Relaxed structures from a DFT study of C at the Σ11 (332)[1-10] symmetric tilt grain boundary in bcc Mo

They can include metastable forms and reference structures, such as a clean host or a free molecule. Learned potentials proposed many of the starting structures, and made any amorphous part.

A periodic cell (CMo152), relaxed in r2SCAN with the first 24 atoms held:
153
Lattice="8.9117 5.225 0 -8.9117 5.225 0 0 0 25.9668" pbc="T T T"
Mo 0 1.098 0.653
Mo -4.456 6.323 0.653
Mo 0 6.323 0.653
Mo 4.456 6.323 0.653
Mo -6.684 4.911 0.96
Mo -2.228 4.911 0.96
Mo 2.228 4.911 0.96
Mo 6.684 4.911 0.96
Mo -4.456 3.46 1.868
Mo 0 3.46 1.868
Mo 4.456 3.46 1.868
Mo 0 8.685 1.868
Mo 0 0.848 24.099
Mo -4.456 6.073 24.099
Mo 0 6.073 24.099
Mo 4.456 6.073 24.099
Mo -2.228 2.299 25.007
Mo 2.228 2.299 25.007
Mo -2.228 7.524 25.007
Mo 2.228 7.524 25.007
Mo -4.456 3.711 25.314
Mo 0 3.711 25.314
Mo 4.456 3.711 25.314
Mo 0 8.936 25.314
Mo 2.227 2.024 2.448
Mo -2.23 7.247 2.449
Mo 2.227 7.25 2.445
Mo -2.228 2.022 2.45
Mo -0.003 5.803 3.147
Mo 4.459 5.804 3.147
Mo 0.006 0.577 3.151
Mo -4.46 5.802 3.152
Mo -6.682 4.393 3.79
Mo -2.231 4.389 3.784
Mo 2.229 4.388 3.778
Mo 6.688 4.388 3.785
Mo 0.001 2.949 4.487
Mo -4.459 2.954 4.485
Mo 4.455 2.95 4.487
Mo 0.002 8.18 4.485
Mo -2.218 1.528 5.139
Mo -2.233 6.752 5.139
Mo 2.23 6.76 5.132
Mo 2.23 1.522 5.151
Mo 0.014 0.093 5.829
Mo -4.466 5.319 5.83
Mo -0.006 5.324 5.807
Mo 4.464 5.324 5.807
Mo -2.231 3.885 6.481
Mo 2.23 3.901 6.46
Mo -2.222 9.11 6.482
Mo 2.23 9.116 6.492
Mo -0.002 7.679 7.149
Mo 4.465 7.68 7.149
Mo 0.016 2.462 7.158
Mo -4.465 7.688 7.157
Mo -2.248 6.248 7.841
Mo 6.709 6.249 7.839
Mo 2.231 6.29 7.812
Mo -6.682 6.239 7.936
Mo -4.452 4.792 8.482
Mo -0.021 4.83 8.473
Mo 4.483 4.833 8.474
Mo 0.003 10.017 8.483
Mo 2.234 3.588 9.117
Mo -2.197 3.365 9.166
Mo -2.249 8.591 9.163
Mo 2.232 8.589 9.231
Mo 0.082 1.926 9.849
Mo -4.532 7.152 9.849
Mo -0.004 7.167 9.796
Mo 4.466 7.168 9.797
C 2.232 1.74 10.058
Mo -2.217 5.748 10.526
Mo 6.681 5.748 10.53
Mo 2.232 5.79 10.579
Mo -4.335 4.211 11.044
Mo -0.111 9.435 11.041
Mo -0.004 4.302 11.077
Mo 4.469 4.302 11.076
Mo -6.681 5.365 11.362
Mo 2.232 2.936 11.946
Mo -2.201 2.869 12.044
Mo -2.246 8.093 12.045
Mo -0.022 6.666 12.311
Mo 4.483 6.667 12.309
Mo -0.026 1.476 12.368
Mo -4.424 6.701 12.367
Mo 2.232 8.022 12.631
Mo -4.517 4.201 13.574
Mo 0.011 4.172 13.614
Mo 4.451 4.173 13.614
Mo 0.067 9.425 13.571
Mo -2.234 5.574 14.007
Mo 2.231 5.589 14.016
Mo 6.696 5.572 14.005
Mo -6.681 5.676 14.132
Mo 0.003 7.056 14.818
Mo 4.456 7.054 14.817
Mo -0.019 1.833 14.858
Mo -4.434 7.057 14.858
Mo -2.248 3.239 15.426
Mo -2.204 8.465 15.426
Mo 2.23 3.249 15.457
Mo 2.231 8.448 15.469
Mo -4.449 4.672 16.145
Mo 0 4.679 16.138
Mo 4.462 4.679 16.137
Mo -0.002 9.898 16.146
Mo -6.683 6.087 16.8
Mo -2.221 6.084 16.778
Mo 2.229 6.083 16.779
Mo 6.679 6.084 16.779
Mo -0.005 2.291 17.484
Mo -4.445 7.516 17.485
Mo 0.003 7.512 17.477
Mo 4.458 7.511 17.477
Mo -2.228 3.711 18.132
Mo 2.229 3.71 18.14
Mo -2.225 8.935 18.132
Mo 2.229 8.93 18.142
Mo -4.452 5.132 18.811
Mo 0.003 5.134 18.809
Mo 4.456 5.133 18.81
Mo -0.003 10.356 18.812
Mo -2.229 1.331 19.482
Mo 2.229 1.334 19.483
Mo -2.227 6.556 19.481
Mo 2.229 6.557 19.485
Mo -4.452 2.753 20.151
Mo -0.003 2.753 20.153
Mo 4.458 2.754 20.153
Mo -0.003 7.977 20.151
Mo -6.684 4.179 20.833
Mo -2.227 4.179 20.829
Mo 2.228 4.182 20.834
Mo 6.684 4.179 20.829
Mo -0.001 0.374 21.481
Mo -4.457 5.598 21.481
Mo -0.001 5.598 21.477
Mo 4.455 5.598 21.477
Mo -2.227 1.802 22.186
Mo 2.229 1.804 22.185
Mo -2.228 7.027 22.185
Mo 2.228 7.029 22.186
Mo -4.455 3.207 22.821
Mo -0.001 3.208 22.821
Mo 4.456 3.208 22.82
Mo -0.002 8.432 22.821
Mo -6.685 4.651 23.518
Mo -2.229 4.651 23.517
Mo 2.227 4.651 23.514
Mo 6.684 4.651 23.517

A periodic cell (Mo152), relaxed in r2SCAN with the first 24 atoms held:
152
Lattice="8.9117 5.225 0 -8.9117 5.225 0 0 0 25.9668" pbc="T T T"
Mo 0 1.098 0.653
Mo -4.456 6.323 0.653
Mo 0 6.323 0.653
Mo 4.456 6.323 0.653
Mo -6.684 4.911 0.96
Mo -2.228 4.911 0.96
Mo 2.228 4.911 0.96
Mo 6.684 4.911 0.96
Mo -4.456 3.46 1.868
Mo 0 3.46 1.868
Mo 4.456 3.46 1.868
Mo 0 8.685 1.868
Mo 0 0.848 24.099
Mo -4.456 6.073 24.099
Mo 0 6.073 24.099
Mo 4.456 6.073 24.099
Mo -2.228 2.299 25.007
Mo 2.228 2.299 25.007
Mo -2.228 7.524 25.007
Mo 2.228 7.524 25.007
Mo -4.456 3.711 25.314
Mo 0 3.711 25.314
Mo 4.456 3.711 25.314
Mo 0 8.936 25.314
Mo -2.229 2.013 2.451
Mo 2.227 2.014 2.451
Mo -2.229 7.238 2.45
Mo 2.227 7.238 2.452
Mo 0 0.569 3.153
Mo -4.456 5.793 3.153
Mo 0 5.794 3.153
Mo 4.455 5.793 3.153
Mo -6.683 4.377 3.785
Mo -2.227 4.375 3.787
Mo 2.228 4.375 3.786
Mo 6.684 4.375 3.787
Mo -4.457 2.94 4.493
Mo -0.003 2.939 4.493
Mo 4.456 2.939 4.493
Mo -0.002 8.165 4.493
Mo -2.226 1.509 5.148
Mo 2.229 1.509 5.147
Mo -2.227 6.734 5.148
Mo 2.23 6.736 5.148
Mo 0.002 0.074 5.82
Mo -4.456 5.299 5.82
Mo 0.001 5.3 5.819
Mo 4.456 5.3 5.82
Mo -2.227 3.87 6.495
Mo 2.228 3.869 6.493
Mo -2.229 9.095 6.495
Mo 2.227 9.092 6.492
Mo 0.002 2.436 7.162
Mo -4.454 7.661 7.161
Mo 0.001 7.662 7.161
Mo 4.46 7.662 7.161
Mo -6.683 6.222 7.854
Mo -2.229 6.223 7.852
Mo 2.228 6.223 7.851
Mo 6.685 6.223 7.852
Mo -4.454 4.803 8.488
Mo 0.002 4.801 8.489
Mo 4.456 4.801 8.489
Mo 0.001 10.028 8.489
Mo -2.221 3.362 9.203
Mo 2.23 3.353 9.191
Mo -2.232 8.586 9.201
Mo 2.23 8.587 9.199
Mo -0.002 1.94 9.825
Mo -4.452 7.164 9.825
Mo -0.004 7.166 9.811
Mo 4.461 7.166 9.81
Mo -6.682 5.69 10.585
Mo -2.227 5.69 10.595
Mo 2.229 5.719 10.575
Mo 6.685 5.689 10.595
Mo -4.45 4.253 11.027
Mo 0.011 4.252 11.04
Mo 4.449 4.252 11.04
Mo -0.002 9.478 11.026
Mo 2.234 2.855 12.14
Mo 0.01 1.454 12.315
Mo -4.463 6.679 12.316
Mo 0.001 6.68 12.291
Mo 4.46 6.68 12.29
Mo -2.219 2.833 12.532
Mo -2.225 8.058 12.534
Mo 2.234 8.056 12.494
Mo -4.452 4.227 13.566
Mo -0.011 4.23 13.578
Mo 4.479 4.23 13.578
Mo 0.008 9.453 13.565
Mo 2.234 5.636 14.04
Mo -6.678 5.663 14.059
Mo -2.226 5.671 14.064
Mo 6.693 5.67 14.065
Mo 0.009 1.879 14.807
Mo -4.456 7.104 14.809
Mo 0.012 7.102 14.796
Mo 4.453 7.102 14.796
Mo -2.23 3.278 15.44
Mo 2.232 3.281 15.42
Mo -2.217 8.503 15.439
Mo 2.233 8.5 15.431
Mo -4.452 4.711 16.134
Mo 0.004 4.713 16.133
Mo 4.462 4.714 16.133
Mo 0.005 9.936 16.134
Mo -6.681 6.119 16.779
Mo -2.224 6.122 16.774
Mo 2.231 6.118 16.774
Mo 6.687 6.122 16.774
Mo 0.004 2.323 17.466
Mo -4.453 7.548 17.467
Mo 0.007 7.548 17.466
Mo 4.457 7.548 17.467
Mo -2.227 3.738 18.131
Mo 2.231 3.74 18.128
Mo -2.224 8.963 18.131
Mo 2.232 8.966 18.128
Mo -4.452 5.161 18.806
Mo 0.002 5.16 18.805
Mo 4.46 5.16 18.805
Mo 0.001 10.386 18.807
Mo -2.226 1.358 19.478
Mo 2.229 1.358 19.477
Mo -2.226 6.584 19.477
Mo 2.229 6.581 19.477
Mo -4.456 2.774 20.145
Mo 0.003 2.775 20.146
Mo 4.455 2.775 20.146
Mo 0.002 7.999 20.145
Mo -6.682 4.198 20.825
Mo -2.227 4.199 20.827
Mo 2.229 4.199 20.825
Mo 6.685 4.199 20.827
Mo -0.001 0.388 21.475
Mo -4.456 5.613 21.475
Mo -0.001 5.612 21.475
Mo 4.456 5.613 21.474
Mo -2.227 1.816 22.181
Mo 2.229 1.814 22.181
Mo -2.227 7.04 22.18
Mo 2.229 7.04 22.181
Mo -4.457 3.216 22.819
Mo 0 3.216 22.818
Mo 4.455 3.216 22.818
Mo 0 8.441 22.818
Mo -6.684 4.658 23.513
Mo -2.229 4.659 23.513
Mo 2.228 4.658 23.512
Mo 6.683 4.658 23.513

A periodic cell (CMo152), relaxed in r2SCAN with the first 24 atoms held:
153
Lattice="8.9117 5.225 0 -8.9117 5.225 0 0 0 25.9668" pbc="T T T"
Mo 0 1.098 0.653
Mo -4.456 6.323 0.653
Mo 0 6.323 0.653
Mo 4.456 6.323 0.653
Mo -6.684 4.911 0.96
Mo -2.228 4.911 0.96
Mo 2.228 4.911 0.96
Mo 6.684 4.911 0.96
Mo -4.456 3.46 1.868
Mo 0 3.46 1.868
Mo 4.456 3.46 1.868
Mo 0 8.685 1.868
Mo 0 0.848 24.099
Mo -4.456 6.073 24.099
Mo 0 6.073 24.099
Mo 4.456 6.073 24.099
Mo -2.228 2.299 25.007
Mo 2.228 2.299 25.007
Mo -2.228 7.524 25.007
Mo 2.228 7.524 25.007
Mo -4.456 3.711 25.314
Mo 0 3.711 25.314
Mo 4.456 3.711 25.314
Mo 0 8.936 25.314
Mo -2.231 2.012 2.444
Mo 2.229 2.012 2.446
Mo -2.23 7.241 2.442
Mo 2.229 7.241 2.442
Mo 0 0.57 3.145
Mo -4.457 5.795 3.146
Mo 0 5.8 3.141
Mo 4.456 5.795 3.146
Mo -6.684 4.378 3.779
Mo -2.231 4.38 3.773
Mo 2.233 4.379 3.773
Mo 6.686 4.378 3.78
Mo -4.462 2.944 4.487
Mo -0.002 2.948 4.469
Mo 4.46 2.944 4.488
Mo -0.002 8.172 4.481
Mo -2.234 1.511 5.133
Mo 2.236 1.511 5.134
Mo -2.231 6.739 5.13
Mo 2.233 6.739 5.132
Mo 0.001 0.086 5.806
Mo -4.465 5.303 5.809
Mo 0.001 5.309 5.788
Mo 4.466 5.303 5.809
Mo -2.237 3.878 6.472
Mo 2.236 3.877 6.473
Mo -2.218 9.103 6.498
Mo 2.217 9.102 6.497
Mo 0.002 2.448 7.09
Mo 0.002 7.673 7.116
Mo -4.446 7.665 7.155
Mo 4.451 7.666 7.155
Mo -6.679 6.231 7.842
Mo -2.25 6.221 7.815
Mo 2.25 6.221 7.815
Mo 6.679 6.231 7.841
Mo -0.001 4.838 8.423
Mo -4.471 4.807 8.486
Mo 4.472 4.807 8.487
Mo 0.001 10.022 8.519
Mo -2.263 3.397 9.175
Mo 2.266 3.398 9.174
Mo -2.221 8.554 9.204
Mo 2.225 8.553 9.205
Mo 0.001 2.184 9.654
Mo 0.001 7.045 9.689
Mo -4.454 7.163 9.812
Mo 4.455 7.162 9.812
C 0.001 0.379 10.504
Mo -6.715 5.664 10.592
Mo -2.242 5.683 10.598
Mo 2.246 5.685 10.6
Mo 6.72 5.667 10.592
Mo -4.469 4.236 11.038
Mo 4.472 4.237 11.038
Mo 0.003 4.269 11.024
Mo 0.002 9.009 11.203
Mo 0.003 1.434 12.296
Mo 0.008 6.591 12.317
Mo -4.499 6.662 12.304
Mo 4.507 6.661 12.303
Mo -2.198 2.824 12.596
Mo 2.214 2.821 12.599
Mo -2.284 8.006 12.623
Mo 2.298 8.005 12.631
Mo -4.439 4.222 13.58
Mo 0.008 4.225 13.582
Mo 4.457 4.222 13.58
Mo 0.009 9.427 13.643
Mo -6.677 5.663 14.1
Mo -2.232 5.664 14.104
Mo 2.251 5.664 14.104
Mo 6.696 5.663 14.099
Mo 0.007 1.862 14.838
Mo -4.457 7.087 14.825
Mo 0.008 7.077 14.841
Mo 4.475 7.087 14.825
Mo -2.218 3.269 15.46
Mo 2.234 3.269 15.459
Mo -2.23 8.492 15.465
Mo 2.246 8.492 15.466
Mo -4.447 4.701 16.159
Mo 0.007 4.701 16.164
Mo 4.463 4.702 16.16
Mo 0.007 9.932 16.175
Mo -6.677 6.111 16.806
Mo -2.225 6.113 16.804
Mo 2.238 6.114 16.804
Mo 6.689 6.111 16.805
Mo 0.007 2.32 17.487
Mo -4.451 7.54 17.488
Mo 0.007 7.542 17.492
Mo 4.464 7.54 17.49
Mo -2.223 3.732 18.152
Mo 2.234 3.731 18.152
Mo -2.224 8.956 18.155
Mo 2.235 8.956 18.154
Mo -4.45 5.155 18.826
Mo 0.005 5.156 18.827
Mo 4.461 5.155 18.826
Mo 0.005 10.379 18.829
Mo -2.224 1.354 19.497
Mo 2.232 1.354 19.498
Mo -2.225 6.578 19.498
Mo 2.232 6.578 19.499
Mo -4.452 2.77 20.163
Mo 0.003 2.77 20.163
Mo 4.458 2.769 20.163
Mo 0.003 7.994 20.164
Mo -6.68 4.196 20.843
Mo -2.225 4.195 20.842
Mo 2.231 4.196 20.841
Mo 6.686 4.195 20.843
Mo 0.001 0.384 21.489
Mo -4.455 5.61 21.488
Mo 0 5.609 21.488
Mo 4.457 5.61 21.487
Mo -2.226 1.814 22.193
Mo 2.23 1.814 22.193
Mo -2.226 7.038 22.192
Mo 2.23 7.038 22.192
Mo -4.454 3.215 22.826
Mo 0.001 3.216 22.826
Mo 4.456 3.215 22.826
Mo 0.001 8.44 22.826
Mo -6.684 4.656 23.522
Mo -2.228 4.657 23.522
Mo 2.228 4.657 23.522
Mo 6.683 4.656 23.522

A periodic cell (CMo152), relaxed in r2SCAN with the first 24 atoms held:
153
Lattice="8.9117 5.225 0 -8.9117 5.225 0 0 0 25.9668" pbc="T T T"
Mo 0 1.098 0.653
Mo -4.456 6.323 0.653
Mo 0 6.323 0.653
Mo 4.456 6.323 0.653
Mo -6.684 4.911 0.96
Mo -2.228 4.911 0.96
Mo 2.228 4.911 0.96
Mo 6.684 4.911 0.96
Mo -4.456 3.46 1.868
Mo 0 3.46 1.868
Mo 4.456 3.46 1.868
Mo 0 8.685 1.868
Mo 0 0.848 24.099
Mo -4.456 6.073 24.099
Mo 0 6.073 24.099
Mo 4.456 6.073 24.099
Mo -2.228 2.299 25.007
Mo 2.228 2.299 25.007
Mo -2.228 7.524 25.007
Mo 2.228 7.524 25.007
Mo -4.456 3.711 25.314
Mo 0 3.711 25.314
Mo 4.456 3.711 25.314
Mo 0 8.936 25.314
Mo -2.228 2.039 2.449
Mo 2.227 2.038 2.448
Mo -2.23 7.263 2.446
Mo 2.228 7.263 2.446
Mo 0 0.599 3.141
Mo -4.456 5.822 3.142
Mo 0.001 5.822 3.141
Mo 4.458 5.822 3.142
Mo -6.682 4.419 3.774
Mo -2.23 4.417 3.775
Mo 2.231 4.417 3.776
Mo 6.683 4.419 3.773
Mo -4.455 2.989 4.482
Mo 0.001 2.99 4.482
Mo 4.456 2.989 4.482
Mo 0.002 8.218 4.476
Mo -2.223 1.571 5.13
Mo 2.23 1.571 5.13
Mo -2.228 6.795 5.123
Mo 2.235 6.796 5.123
Mo 0.002 0.149 5.805
Mo -4.459 5.37 5.811
Mo 0.002 5.372 5.792
Mo 4.464 5.37 5.811
Mo -6.677 3.949 6.471
Mo -2.231 3.943 6.474
Mo 2.238 3.944 6.474
Mo 6.684 3.948 6.47
Mo 0.006 2.526 7.147
Mo -4.46 7.747 7.146
Mo 4.47 7.747 7.146
Mo 0.006 7.753 7.127
Mo -6.692 6.326 7.84
Mo -2.234 6.328 7.813
Mo 2.241 6.327 7.814
Mo 6.698 6.327 7.84
Mo 0.006 4.909 8.417
Mo 0.006 10.138 8.448
Mo -4.456 4.9 8.48
Mo 4.469 4.899 8.48
Mo -2.223 3.476 9.18
Mo 2.235 3.476 9.181
Mo -2.24 8.69 9.154
Mo 2.254 8.69 9.155
Mo -4.468 7.283 9.824
Mo 0.004 7.324 9.766
Mo 4.478 7.284 9.824
Mo 0.006 2.063 9.877
Mo -6.68 5.816 10.53
Mo 6.694 5.817 10.528
Mo -2.256 5.881 10.498
Mo 2.271 5.88 10.499
Mo 0.007 4.674 10.966
Mo 0.007 9.544 11.014
Mo -4.449 4.415 11.12
Mo 4.465 4.415 11.12
C 0.007 2.909 11.868
Mo -2.199 2.921 11.995
Mo 2.209 2.916 11.997
Mo -2.246 8.188 11.97
Mo 2.256 8.188 11.97
Mo 0.007 6.803 12.343
Mo -4.456 6.76 12.351
Mo 4.467 6.762 12.351
Mo -0.001 1.083 12.534
Mo -4.42 4.1 13.639
Mo -0.001 4.08 13.622
Mo 4.414 4.1 13.638
Mo 0.002 9.212 13.667
Mo -6.622 5.489 14.001
Mo -2.204 5.496 13.958
Mo 2.205 5.497 13.962
Mo 6.62 5.489 13.994
Mo -4.448 6.948 14.881
Mo -0.002 6.927 14.893
Mo 4.444 6.947 14.881
Mo -0.001 1.69 14.959
Mo -2.224 3.154 15.449
Mo 2.223 3.155 15.451
Mo -2.241 8.38 15.456
Mo 2.24 8.381 15.459
Mo -4.444 4.596 16.154
Mo -0.001 4.589 16.17
Mo 4.445 4.596 16.154
Mo 0 9.805 16.181
Mo -6.673 6.005 16.8
Mo -2.228 6.007 16.788
Mo 2.224 6.008 16.788
Mo 6.669 6.005 16.797
Mo 0 2.225 17.51
Mo -4.455 7.444 17.494
Mo 0 7.442 17.504
Mo 4.456 7.445 17.495
Mo -2.231 3.643 18.146
Mo 2.228 3.643 18.146
Mo -2.234 8.87 18.143
Mo 2.232 8.87 18.144
Mo -4.452 5.076 18.821
Mo 0 5.08 18.819
Mo 4.453 5.076 18.82
Mo 0 10.302 18.824
Mo -6.683 6.506 19.494
Mo -2.23 6.505 19.491
Mo 2.228 6.504 19.492
Mo 6.682 6.505 19.494
Mo -4.457 2.711 20.163
Mo -0.002 2.708 20.164
Mo 4.456 2.711 20.162
Mo -0.001 7.936 20.163
Mo -6.683 4.141 20.838
Mo -2.228 4.142 20.838
Mo 2.228 4.142 20.838
Mo 6.683 4.141 20.838
Mo -0.001 0.341 21.487
Mo -4.457 5.568 21.485
Mo -0.002 5.567 21.486
Mo 4.454 5.568 21.486
Mo -2.229 1.777 22.192
Mo 2.23 1.777 22.192
Mo -2.227 7.002 22.192
Mo 2.228 7.003 22.192
Mo -4.457 3.19 22.824
Mo -0.001 3.189 22.826
Mo 4.455 3.19 22.824
Mo -0.001 8.414 22.825
Mo -6.684 4.636 23.522
Mo -2.229 4.637 23.523
Mo 2.228 4.636 23.522
Mo 6.683 4.636 23.523

A periodic cell (CMo152), relaxed in r2SCAN with the first 24 atoms held:
153
Lattice="8.9117 5.225 0 -8.9117 5.225 0 0 0 25.9668" pbc="T T T"
Mo 0 1.098 0.653
Mo -4.456 6.323 0.653
Mo 0 6.323 0.653
Mo 4.456 6.323 0.653
Mo -6.684 4.911 0.96
Mo -2.228 4.911 0.96
Mo 2.228 4.911 0.96
Mo 6.684 4.911 0.96
Mo -4.456 3.46 1.868
Mo 0 3.46 1.868
Mo 4.456 3.46 1.868
Mo 0 8.685 1.868
Mo 0 0.848 24.099
Mo -4.456 6.073 24.099
Mo 0 6.073 24.099
Mo 4.456 6.073 24.099
Mo -2.228 2.299 25.007
Mo 2.228 2.299 25.007
Mo -2.228 7.524 25.007
Mo 2.228 7.524 25.007
Mo -4.456 3.711 25.314
Mo 0 3.711 25.314
Mo 4.456 3.711 25.314
Mo 0 8.936 25.314
Mo -2.229 2.031 2.449
Mo 2.226 2.031 2.449
Mo -2.229 7.255 2.448
Mo 2.227 7.256 2.447
Mo -0.001 0.588 3.144
Mo -4.457 5.812 3.143
Mo 0.001 5.813 3.144
Mo 4.455 5.813 3.145
Mo -6.685 4.404 3.777
Mo -2.228 4.404 3.776
Mo 2.226 4.405 3.776
Mo 6.683 4.404 3.777
Mo -4.458 2.973 4.484
Mo -0.002 2.972 4.486
Mo 4.454 2.972 4.484
Mo -0.002 8.197 4.485
Mo -2.227 1.551 5.132
Mo 2.227 1.55 5.129
Mo -2.225 6.775 5.129
Mo 2.228 6.776 5.132
Mo -0.004 0.12 5.809
Mo -4.457 5.345 5.807
Mo -0.001 5.345 5.809
Mo 4.453 5.348 5.805
Mo -6.687 3.92 6.478
Mo -2.226 3.92 6.478
Mo 2.225 3.92 6.478
Mo 6.686 3.921 6.478
Mo -4.453 7.721 7.139
Mo 4.457 7.719 7.148
Mo 0 2.494 7.152
Mo 0.002 7.72 7.153
Mo -6.694 6.288 7.823
Mo -2.223 6.288 7.824
Mo 2.222 6.292 7.829
Mo 6.684 6.293 7.829
Mo -4.455 4.862 8.462
Mo 0 4.868 8.481
Mo 4.458 4.87 8.463
Mo 0 10.095 8.482
Mo -2.221 3.433 9.184
Mo 2.218 3.439 9.176
Mo -2.213 8.663 9.179
Mo 2.219 8.658 9.178
Mo -0.006 2.032 9.828
Mo 4.451 7.247 9.812
Mo -4.462 7.251 9.765
Mo -0.001 7.255 9.832
Mo -6.68 5.813 10.503
Mo -2.217 5.801 10.506
Mo 2.218 5.809 10.515
Mo 6.688 5.816 10.525
Mo -4.46 4.345 11.058
Mo 0.003 4.386 11.115
Mo 4.457 4.37 11.053
Mo 0.015 9.621 11.122
Mo -2.252 2.921 12.044
Mo 2.232 2.945 11.996
Mo -2.243 8.178 11.966
Mo 2.203 8.154 12.01
Mo -4.446 6.726 12.205
Mo -0.001 1.539 12.337
Mo 4.433 6.742 12.314
Mo -0.04 6.756 12.344
Mo -0.057 4.148 13.633
Mo -4.501 4.152 13.584
Mo 4.401 4.223 13.574
Mo -0.11 9.32 13.645
Mo -6.84 5.481 13.841
Mo 2.169 5.609 13.942
Mo -2.318 5.608 13.995
Mo 6.651 5.594 13.956
Mo -4.912 7.106 14.571
Mo 4.428 7.044 14.843
Mo -0.086 1.771 14.853
Mo -0.02 6.988 14.89
Mo 2.109 3.267 15.44
Mo -2.316 8.396 15.43
Mo 2.195 8.431 15.422
Mo -2.25 3.212 15.457
C -3.365 6.562 15.644
Mo -4.461 4.701 16.097
Mo 4.409 4.664 16.098
Mo -0.026 9.871 16.139
Mo 0.013 4.631 16.156
Mo 6.645 6.033 16.772
Mo -6.734 6.051 16.754
Mo 2.228 6.071 16.792
Mo -2.044 5.971 16.986
Mo -4.444 7.467 17.414
Mo -0.02 2.247 17.496
Mo 0.03 7.505 17.504
Mo 4.446 7.487 17.471
Mo 2.232 3.673 18.138
Mo -2.236 8.903 18.129
Mo 2.24 8.924 18.122
Mo -2.232 3.637 18.166
Mo -4.456 5.105 18.807
Mo 4.453 5.089 18.802
Mo -0.007 10.334 18.81
Mo 0.049 5.084 18.86
Mo -6.674 6.535 19.468
Mo -2.221 6.535 19.536
Mo 2.239 6.534 19.489
Mo 6.674 6.519 19.484
Mo 4.458 2.73 20.145
Mo -4.459 2.727 20.156
Mo 0.005 2.724 20.163
Mo 0.011 7.961 20.161
Mo -6.678 4.166 20.825
Mo -2.224 4.154 20.845
Mo 2.244 4.153 20.843
Mo 6.685 4.165 20.835
Mo 0.003 0.358 21.477
Mo -4.462 5.58 21.483
Mo 0.009 5.58 21.493
Mo 4.456 5.58 21.479
Mo -2.227 1.786 22.191
Mo 2.233 1.786 22.186
Mo -2.226 7.016 22.197
Mo 2.232 7.015 22.191
Mo -4.458 3.198 22.822
Mo 0.003 3.195 22.826
Mo 4.459 3.196 22.823
Mo 0.003 8.425 22.823
Mo -6.686 4.644 23.52
Mo -2.23 4.64 23.521
Mo 2.23 4.643 23.52
Mo 6.684 4.644 23.517
